Relaxed structures from a DFT study of an ordered alloy with Sc on 1 of 2 Al sites in AlN (P63mc); wurtzite structure, neutral AlScN2 cell of symmetry P3m1, Sc fills whole (0001) planes, in shear on (10-10) along [-12-10]

They can include metastable forms, forms that only their symmetry keeps from distorting, and reference structures, such as a clean host or a free molecule. Many lattices were held, and may come from another functional.

The crystal with its guest (AlScN2), relaxed in r2SCAN with the lattice free:
{"group": "P3m1", "cell": {"a": 3.32, "c": 5.168}, "sites": [["Al", "1a", 0, 0, 0.5001], ["N", "1a", 0, 0, 0.8629], ["N", "1c", "2/3", "1/3", 0.4042], ["Sc", "1c", "2/3", "1/3", 0.9868]]}

The crystal with its guest (1 Al, 2 N and 1 Sc atoms), relaxed in r2SCAN with its shear strain held at 1.4% and its other strains free:
4
Lattice="-1.6194 0.0002 2.8758 3.3194 0 0 -0.0038 5.1667 0" pbc="T T T"
N 1.675 2.089 0.958
Sc 1.674 5.098 0.958
Al 0.023 2.584 1.917
N 0.016 4.459 1.918

The crystal with its guest (1 Al, 2 N and 1 Sc atoms), relaxed in r2SCAN with its shear strain held at 3.5% and its other strains free:
4
Lattice="-1.5571 0.001 2.88 3.3156 0 0 -0.0093 5.1634 0" pbc="T T T"
N 1.697 2.088 0.958
Sc 1.694 5.095 0.958
Al 0.059 2.582 1.921
N 0.042 4.457 1.923

The crystal with its guest (1 Al, 2 N and 1 Sc atoms), relaxed in r2SCAN with its shear strain held at 7% and its other strains free:
4
Lattice="-1.4508 0.0035 2.8942 3.304 0 0 -0.0184 5.1489 0" pbc="T T T"
N 1.731 2.084 0.959
Sc 1.725 5.077 0.957
Al 0.117 2.576 1.933
N 0.083 4.45 1.939

The crystal with its guest (1 Al, 2 N and 1 Sc atoms), relaxed in r2SCAN with its shear strain held at 10.5% and its other strains free:
4
Lattice="-1.3419 0.007 2.9163 3.2875 0 0 -0.0268 5.1201 0" pbc="T T T"
N 1.763 2.078 0.958
Sc 1.756 5.042 0.957
Al 0.175 2.561 1.951
N 0.124 4.434 1.966

The crystal with its guest (1 Al, 2 N and 1 Sc atoms), relaxed in r2SCAN with its shear strain held at 14% and its other strains free:
4
Lattice="-1.2312 0.01 2.9439 3.2673 0 0 -0.0305 5.0765 0" pbc="T T T"
N 1.797 2.068 0.958
Sc 1.789 4.988 0.955
Al 0.235 2.536 1.975
N 0.168 4.408 2

The crystal with its guest (1 Al, 2 N and 1 Sc atoms), relaxed in r2SCAN with its shear strain held at 17.5% and its other strains free:
4
Lattice="-1.1203 0.0115 2.9751 3.2469 0 0 -0.03 5.0116 0" pbc="T T T"
N 1.834 2.053 0.956
Sc 1.827 4.907 0.952
Al 0.295 2.497 2.002
N 0.214 4.368 2.04

The crystal with its guest (1 Al, 2 N and 1 Sc atoms), relaxed in r2SCAN with its shear strain held at 21% and its other strains free:
4
Lattice="-1.0152 0.01 3.0196 3.238 0 0 -0.0206 4.8693 0" pbc="T T T"
N 1.884 2.022 0.956
Sc 1.882 4.727 0.952
Al 0.358 2.402 2.04
N 0.265 4.278 2.091

The crystal with its guest (1 Al, 2 N and 1 Sc atoms), relaxed in r2SCAN with its shear strain held at 19.25% and its other strains free:
4
Lattice="-1.066 0.0112 2.9939 3.239 0 0 -0.0267 4.9593 0" pbc="T T T"
N 1.856 2.041 0.955
Sc 1.851 4.841 0.951
Al 0.326 2.463 2.018
N 0.238 4.335 2.063

The crystal with its guest (1 Al, 2 N and 1 Sc atoms), relaxed in r2SCAN with its shear strain held at 16.47% and its other strains free:
4
Lattice="-1.1532 0.0114 2.9661 3.2534 0 0 -0.0303 5.0312 0" pbc="T T T"
N 1.823 2.057 0.956
Sc 1.816 4.932 0.953
Al 0.278 2.509 1.995
N 0.2 4.381 2.028

The crystal with its guest (AlScN2), relaxed in PBEsol with the lattice free:
{"group": "P3m1", "cell": {"a": 3.327, "c": 5.103}, "sites": [["Al", "1a", 0, 0, 0.4976], ["N", "1a", 0, 0, 0.8667], ["N", "1c", "2/3", "1/3", 0.405], ["Sc", "1c", "2/3", "1/3", 0.9847]]}

The crystal with its guest (1 Al, 2 N and 1 Sc atoms), relaxed in PBEsol with its shear strain held at 1.4% and its other strains free:
4
Lattice="-1.623 0.0002 2.8824 3.3268 0 0 -0.0037 5.102 0" pbc="T T T"
N 1.68 2.067 0.96
Sc 1.678 5.023 0.961
Al 0.023 2.539 1.922
N 0.017 4.422 1.922

The crystal with its guest (1 Al, 2 N and 1 Sc atoms), relaxed in PBEsol with its shear strain held at 3.5% and its other strains free:
4
Lattice="-1.5605 0.0012 2.8868 3.3228 0 0 -0.0092 5.0983 0" pbc="T T T"
N 1.702 2.066 0.96
Sc 1.698 5.019 0.96
Al 0.058 2.537 1.926
N 0.041 4.42 1.927

The crystal with its guest (1 Al, 2 N and 1 Sc atoms), relaxed in PBEsol with its shear strain held at 7% and its other strains free:
4
Lattice="-1.4543 0.0036 2.9028 3.312 0 0 -0.0178 5.076 0" pbc="T T T"
N 1.738 2.061 0.961
Sc 1.73 4.992 0.96
Al 0.115 2.525 1.939
N 0.083 4.408 1.946

The crystal with its guest (1 Al, 2 N and 1 Sc atoms), relaxed in PBEsol with its shear strain held at 10.5% and its other strains free:
4
Lattice="-1.3464 0.0068 2.9296 3.298 0 0 -0.0238 5.0289 0" pbc="T T T"
N 1.774 2.051 0.961
Sc 1.764 4.934 0.961
Al 0.174 2.498 1.961
N 0.126 4.38 1.976

The crystal with its guest (1 Al, 2 N and 1 Sc atoms), relaxed in PBEsol with its shear strain held at 17.5% and its other strains free:
4
Lattice="-1.1899 -0.0011 3.1224 3.3883 0 0 0.001 4.3098 0" pbc="T T T"
N 1.922 1.89 1.002
Sc 1.939 4.044 0.994
Al 0.293 1.888 2.11
N 0.245 4.045 2.138

The crystal with its guest (1 Al, 2 N and 1 Sc atoms), relaxed in PBEsol with its shear strain held at 12.25% and its other strains free:
4
Lattice="-1.2921 0.0081 2.9457 3.2902 0 0 -0.0263 4.9963 0" pbc="T T T"
N 1.793 2.044 0.961
Sc 1.781 4.894 0.961
Al 0.203 2.478 1.975
N 0.147 4.36 1.995

The crystal with its guest (1 Al, 2 N and 1 Sc atoms), relaxed in PBEsol with its shear strain held at 15.75% and its other strains free:
4
Lattice="-1.25 -0.0005 3.1136 3.4077 0 0 0.0006 4.3132 0" pbc="T T T"
N 1.908 1.891 1.005
Sc 1.923 4.047 0.999
Al 0.265 1.891 2.1
N 0.221 4.048 2.124

The crystal with its guest (1 Al, 2 N and 1 Sc atoms), relaxed in PBEsol with its shear strain held at 14.87% and its other strains free:
4
Lattice="-1.2175 0.0085 2.9857 3.2921 0 0 -0.0227 4.8713 0" pbc="T T T"
N 1.832 2.018 0.965
Sc 1.821 4.737 0.965
Al 0.249 2.395 2.007
N 0.184 4.282 2.035

The crystal with its guest (1 Al, 2 N and 1 Sc atoms), relaxed in PBEsol with its shear strain held at 14% and its other strains free:
4
Lattice="-1.2404 0.0085 2.9681 3.2877 0 0 -0.0254 4.9327 0" pbc="T T T"
N 1.816 2.03 0.962
Sc 1.804 4.814 0.963
Al 0.234 2.436 1.993
N 0.171 4.321 2.018

The crystal with its guest (AlScN2), relaxed in RPBE with the lattice free:
{"group": "P3m1", "cell": {"a": 3.356, "c": 5.25}, "sites": [["Al", "1b", "1/3", "2/3", 0.5007], ["N", "1a", 0, 0, 0.4026], ["N", "1b", "1/3", "2/3", 0.8631], ["Sc", "1a", 0, 0, 0.9876]]}

The crystal with its guest (1 Al, 2 N and 1 Sc atoms), relaxed in RPBE with its shear strain held at 1.4% and its other strains free:
4
Lattice="-1.6371 0.0001 2.9073 3.3555 0 0 -0.0037 5.2492 0" pbc="T T T"
N 1.693 2.114 0.969
Sc 1.692 5.184 0.969
Al 0.024 2.628 1.938
N 0.017 4.531 1.939

The crystal with its guest (1 Al, 2 N and 1 Sc atoms), relaxed in RPBE with its shear strain held at 3.5% and its other strains free:
4
Lattice="-1.5742 0.0011 2.9112 3.3519 0 0 -0.0088 5.2466 0" pbc="T T T"
N 1.715 2.113 0.969
Sc 1.713 5.181 0.969
Al 0.06 2.627 1.942
N 0.043 4.53 1.943

The crystal with its guest (1 Al, 2 N and 1 Sc atoms), relaxed in RPBE with its shear strain held at 7% and its other strains free:
4
Lattice="-1.4668 0.0033 2.9249 3.3405 0 0 -0.0175 5.2338 0" pbc="T T T"
N 1.75 2.11 0.969
Sc 1.744 5.166 0.968
Al 0.121 2.622 1.953
N 0.085 4.523 1.96

The crystal with its guest (1 Al, 2 N and 1 Sc atoms), relaxed in RPBE with its shear strain held at 10.5% and its other strains free:
4
Lattice="-1.3569 0.0062 2.9455 3.3241 0 0 -0.0255 5.2099 0" pbc="T T T"
N 1.782 2.104 0.969
Sc 1.774 5.137 0.966
Al 0.181 2.61 1.971
N 0.127 4.51 1.985

The crystal with its guest (1 Al, 2 N and 1 Sc atoms), relaxed in RPBE with its shear strain held at 14% and its other strains free:
4
Lattice="-1.2445 0.0099 2.971 3.3029 0 0 -0.0297 5.1759 0" pbc="T T T"
N 1.815 2.096 0.967
Sc 1.807 5.096 0.965
Al 0.242 2.592 1.992
N 0.171 4.491 2.017

The crystal with its guest (1 Al, 2 N and 1 Sc atoms), relaxed in RPBE with its shear strain held at 21% and its other strains free:
4
Lattice="-1.0173 0.0119 3.0268 3.2554 0 0 -0.0284 5.0656 0" pbc="T T T"
N 1.887 2.068 0.961
Sc 1.882 4.958 0.956
Al 0.364 2.526 2.043
N 0.264 4.423 2.094

The crystal with its guest (1 Al, 2 N and 1 Sc atoms), relaxed in RPBE with its shear strain held at 17.5% and its other strains free:
4
Lattice="-1.1311 0.0121 2.9988 3.2795 0 0 -0.0311 5.1277 0" pbc="T T T"
N 1.85 2.084 0.964
Sc 1.842 5.036 0.962
Al 0.303 2.565 2.018
N 0.217 4.462 2.055
